Relaxed crystal structures

Ga2Si2O5 (Fm-3m), relaxed in HSE06:
{"group": "Fm-3m", "cell": {"a": 14.011}, "sites": [["Ga", "32f", 0.3378, 0.3378, 0.3378], ["Si", "32f", 0.1113, 0.1113, 0.1113], ["O", "32f", 0.1779, 0.1779, 0.1779], ["O", "48h", 0, 0.1334, 0.1334]]}

Ge2B2O5 (C2/c), relaxed in HSE06:
{"group": "C2/c", "cell": {"a": 10.229, "b": 5.023, "c": 12.628, "beta": 100.77}, "sites": [["Ge", "8f", 0.9093, 0.1709, 0.911], ["B", "8f", 0.9791, 0.3454, 0.1473], ["O", "8f", 0.9798, 0.1509, 0.0693], ["O", "8f", 0.9615, 0.6029, 0.1196], ["O", "4e", 0, 0.2439, 0.25]]}

Ga2B2O5 (C2/c), relaxed in HSE06:
{"group": "C2/c", "cell": {"a": 8.432, "b": 5.072, "c": 12.97, "beta": 117.05}, "sites": [["Ga", "8f", 0.092, 0.2008, 0.9608], ["B", "8f", 0.023, 0.3279, 0.1611], ["O", "8f", 0.0009, 0.1511, 0.0736], ["O", "8f", 0.0623, 0.5806, 0.1521], ["O", "4e", 0, 0.2197, 0.25]]}

Sr2Sc2O5 (Ima2), relaxed in HSE06:
{"group": "Ima2", "cell": {"a": 15.637, "b": 5.947, "c": 5.75}, "sites": [["Sr", "8c", 0.1062, 0.0264, 0.492], ["Sc", "4a", 0, 0, 0.0009], ["Sc", "4b", 0.25, 0.9302, 0.9537], ["O", "8c", 0.9878, 0.2535, 0.25], ["O", "8c", 0.139, 0.065, 0.0234], ["O", "4b", 0.25, 0.8714, 0.6086]]}

Ba2Y2O5 (Ima2), relaxed in r2SCAN:
{"group": "Ima2", "cell": {"a": 16.746, "b": 6.412, "c": 6.221}, "sites": [["Ba", "8c", 0.1066, 0.0242, 0.492], ["Y", "4a", 0, 0, 0.0011], ["Y", "4b", 0.25, 0.934, 0.9599], ["O", "8c", 0.9865, 0.2551, 0.2479], ["O", "8c", 0.1376, 0.0718, 0.0292], ["O", "4b", 0.25, 0.8671, 0.6178]]}

La2Zn2O5 (Ima2), relaxed in r2SCAN:
{"group": "Ima2", "cell": {"a": 15.704, "b": 5.727, "c": 5.51}, "sites": [["La", "8c", 0.1111, 0.0172, 0.494], ["Zn", "4a", 0, 0, 0.0035], ["Zn", "4b", 0.25, 0.9435, 0.9691], ["O", "8c", 0.9846, 0.2573, 0.2473], ["O", "8c", 0.1418, 0.0807, 0.0476], ["O", "4b", 0.25, 0.8831, 0.6064]]}

Ca2Sc2O5 (Pnma), relaxed in HSE06:
{"group": "Pnma", "cell": {"a": 5.724, "b": 14.9, "c": 5.735}, "sites": [["Ca", "8d", 0.4499, 0.1092, 0.0201], ["Sc", "4a", 0, 0, 0], ["Sc", "4c", 0.9359, 0.25, 0.9451], ["O", "8d", 0.2946, 0.9757, 0.2056], ["O", "8d", 0.0426, 0.1401, 0.0948], ["O", "4c", 0.5867, 0.25, 0.8719]]}
